Relaxed point defects in Cu2Al2Si5Se6S4 (C2)

Each is one defect in a periodic cell, named by the atoms that it adds and removes. Nearby atoms may have rearranged, and its site needn't be the most stable one. Unless it was free, the lattice is the bulk crystal's, which may come from another functional.

Si in place of one Al atom (Al11Cu12S24Se36Si31, charge +1), relaxed in r2SCAN+rVV10:
114
Lattice="2.6726 -10.4149 -7.9529 -2.6726 -10.4149 7.9529 -13.3383 5.2074 -7.9601" pbc="T T T"
Se -10.612 -8.001 -13.439
S -8.115 -5.246 -13.221
Cu -12.001 -9.24 -11.931
Al -9.485 -6.531 -11.942
Cu -11.99 -4.091 -11.934
S -10.546 -10.472 -10.649
Se -7.93 -7.759 -10.583
S -10.713 -5.3 -10.496
Se -2.722 -8.006 -10.417
Se -8.046 -2.789 -10.429
Si -9.339 -9.153 -9.441
Si -11.944 -6.613 -9.322
Si -8.007 -10.462 -7.962
Se -10.689 -8.002 -7.997
Se -0.019 -7.995 -7.983
Se -5.349 -2.785 -7.988
Si -7.999 -0.036 -7.957
Se -10.687 2.435 -7.991
Si -13.334 5.172 -7.959
Se -10.648 -13.178 -7.918
Se -5.319 -7.967 -7.927
Si -2.665 -5.24 -7.949
Se -10.637 -2.786 -7.931
Si -9.386 -11.819 -6.586
Si 1.291 -11.815 -6.586
Si -4.035 -6.636 -6.593
Si -9.394 -1.402 -6.602
Si -11.996 -14.352 -6.485
Si -6.629 -9.175 -6.498
Si -12.004 -3.937 -6.501
Se -7.937 -13.215 -5.497
Se -13.284 -8.003 -5.494
Se -2.597 -8.002 -5.479
Se -7.939 -2.782 -5.494
S -5.28 -15.717 -5.413
S -10.585 -10.484 -5.399
S 0.059 -10.503 -5.406
Se -13.417 -2.546 -5.356
S -10.616 -0.092 -5.416
Se -2.729 -12.965 -5.339
Se -13.393 -12.945 -5.335
S -5.45 -10.476 -5.264
Se -8.01 -7.726 -5.277
S -10.803 -5.258 -5.284
S -5.307 -5.329 -5.345
S -0.103 -5.25 -5.265
S -5.446 -0.038 -5.267
Al -6.51 -16.952 -3.972
Cu -3.993 -14.523 -3.977
Cu -9.331 -14.445 -3.981
Al -6.826 -11.766 -3.975
Al -1.17 -11.751 -3.979
Al -11.84 -11.725 -3.973
Cu -3.996 -9.251 -3.996
Cu -14.671 -9.229 -3.975
Al -12.171 -6.531 -3.989
Si -6.493 -6.533 -4.002
Al -1.454 -6.529 -3.981
Cu -3.996 -4.08 -3.971
Cu -9.335 -4.043 -4.017
Al -11.861 -1.331 -3.996
Al -6.828 -1.306 -3.994
Cu -9.327 1.096 -3.975
Cu -9.322 -9.299 -3.936
S -7.808 -5.288 -2.812
S -7.883 -15.671 -2.693
S -2.556 -10.468 -2.706
S -13.213 -10.45 -2.694
Se -5.261 -12.97 -2.619
Se -5.406 -7.942 -2.557
Se 0.071 -7.752 -2.601
Se -10.608 -7.733 -2.616
S -13.394 -5.291 -2.55
S -2.699 -5.285 -2.551
Se -5.263 -2.521 -2.622
S -2.724 -15.717 -2.526
Se -0.052 -13.211 -2.463
S -8.029 -10.515 -2.526
Se -10.723 -2.813 -2.503
Se -0.052 -2.789 -2.463
S -8.049 -0.101 -2.523
Si -6.678 -14.361 -1.476
Si -1.345 -9.164 -1.487
Si -12.01 -9.141 -1.471
Si -6.626 -3.947 -1.49
Si -3.951 -17.039 -1.354
Si -9.284 -11.823 -1.359
Si -14.617 -6.607 -1.367
Si -3.925 -6.573 -1.369
Si -9.294 -1.427 -1.381
Se -2.775 -8.046 -0.074
Se -8.095 -2.909 -0.093
Se -2.644 -13.199 0.031
Si -0.005 -10.458 -0.004
Se -7.972 -7.985 0.029
Si -5.328 -5.252 0.007
Se -2.642 -2.772 0.034
Si -1.39 -11.824 1.363
Si -6.725 -6.618 1.368
Si -3.988 -14.358 1.47
Si -9.331 -9.148 1.465
Si -3.984 -3.936 1.471
S -2.627 -10.51 2.533
Se -5.282 -7.998 2.476
Se -5.404 -12.965 2.613
Se -10.734 -7.758 2.619
S -2.793 -5.252 2.695
Al -3.849 -11.74 3.985
Cu -1.346 -9.309 3.971
Cu -6.672 -9.236 3.982
Al -4.163 -6.528 3.983
S -5.219 -10.461 5.263
Se -2.607 -7.752 5.336
Si -4.01 -9.15 6.484

One Cu vacancy (Al12Cu11S24Se36Si30, charge -1), relaxed in r2SCAN+rVV10:
113
Lattice="2.6726 -10.4149 -7.9529 -2.6726 -10.4149 7.9529 -13.3383 5.2074 -7.9601" pbc="T T T"
Se -10.608 -7.997 -13.44
S -8.122 -5.246 -13.212
Al -9.493 -6.526 -11.936
Cu -11.998 -4.092 -11.941
S -10.546 -10.455 -10.657
Se -7.943 -7.748 -10.569
S -10.727 -5.301 -10.494
Se -2.705 -7.991 -10.419
Se -8.046 -2.787 -10.43
Si -9.352 -9.145 -9.423
Si -11.96 -6.61 -9.311
Si -8.004 -10.45 -7.959
Se -10.725 -8.01 -7.985
Se -0.006 -7.973 -7.983
Si -2.657 -5.225 -7.951
Se -5.351 -2.778 -7.994
Si -8.001 -0.019 -7.963
Se -10.668 2.451 -8.009
Si -13.319 5.16 -7.975
Se -10.637 -13.199 -7.914
Se -5.306 -7.986 -7.928
Se -10.651 -2.765 -7.93
Si -9.391 -11.814 -6.589
Si 1.297 -11.819 -6.605
Si -4.047 -6.605 -6.602
Si -9.39 -1.391 -6.607
Si -12.005 -14.353 -6.483
Si -6.662 -9.141 -6.492
Si -11.997 -3.942 -6.495
Se -7.945 -13.206 -5.489
Se -2.62 -7.991 -5.484
Se -7.954 -2.78 -5.487
S -5.276 -15.71 -5.412
S -10.612 -10.503 -5.414
S 0.064 -10.508 -5.424
Se -13.389 -8.034 -5.403
S -5.279 -5.292 -5.422
S -10.616 -0.084 -5.417
Se -2.718 -12.954 -5.35
Se -13.39 -12.946 -5.326
S -5.462 -10.452 -5.266
Se -8.064 -7.741 -5.346
S -10.807 -5.252 -5.267
Se -13.402 -2.544 -5.342
S -5.449 -0.033 -5.251
S -0.129 -5.18 -5.232
Al -6.505 -16.947 -3.972
Cu -3.989 -14.502 -3.985
Cu -9.335 -14.442 -3.978
Cu 1.334 -14.435 -3.975
Al -6.83 -11.736 -3.984
Al -1.17 -11.732 -3.981
Cu -9.336 -9.289 -3.981
Cu -4.006 -9.231 -3.982
Al -12.203 -6.559 -4.009
Al -6.509 -6.524 -3.985
Al -1.472 -6.488 -4.022
Cu -14.673 -4.113 -3.983
Cu -3.993 -4.081 -3.989
Cu -9.351 -4.028 -3.991
Al -11.851 -1.323 -3.987
Al -6.823 -1.321 -3.984
Cu -9.337 1.12 -3.979
Al -11.859 -11.697 -3.942
S -7.879 -15.665 -2.699
S -2.542 -10.452 -2.706
S -13.201 -10.389 -2.731
S -7.879 -5.238 -2.707
Se -5.272 -12.956 -2.629
Se -10.602 -7.73 -2.636
Se 0.057 -7.74 -2.64
S -2.724 -5.295 -2.551
Se 0.056 -2.829 -2.561
Se -5.269 -2.536 -2.621
S -2.715 -15.707 -2.544
Se -0.06 -13.202 -2.472
S -8.057 -10.503 -2.546
Se -5.398 -7.994 -2.477
S -13.376 -5.288 -2.541
Se -10.728 -2.786 -2.476
S -8.054 -0.085 -2.544
Si -6.673 -14.357 -1.475
Si -12.01 -9.148 -1.5
Si -1.33 -9.144 -1.482
Si -6.672 -3.937 -1.479
Si -3.941 -17.014 -1.352
Si -9.287 -11.815 -1.362
Si -14.633 -6.635 -1.411
Si -3.944 -6.608 -1.378
Si -9.287 -1.398 -1.37
Se -2.663 -13.168 0.046
Si -0.015 -10.459 0.01
Se -7.978 -7.982 0.04
Se -2.699 -7.993 -0.05
Si -5.33 -5.244 -0.009
Se -8.028 -2.776 -0.045
Se -2.608 -2.802 0.018
Si -1.373 -11.838 1.401
Si -6.717 -6.606 1.362
Si -3.993 -14.353 1.49
Si -9.33 -9.151 1.472
Si -3.982 -3.937 1.456
S -2.631 -10.493 2.532
Se -5.28 -7.997 2.471
Se -5.401 -12.934 2.624
Se -10.733 -7.746 2.619
S -2.791 -5.246 2.693
Al -3.801 -11.766 4.001
Cu -6.656 -9.239 3.991
Al -4.156 -6.532 3.976
S -5.198 -10.464 5.262
Se -2.604 -7.751 5.333
Si -4.007 -9.151 6.486
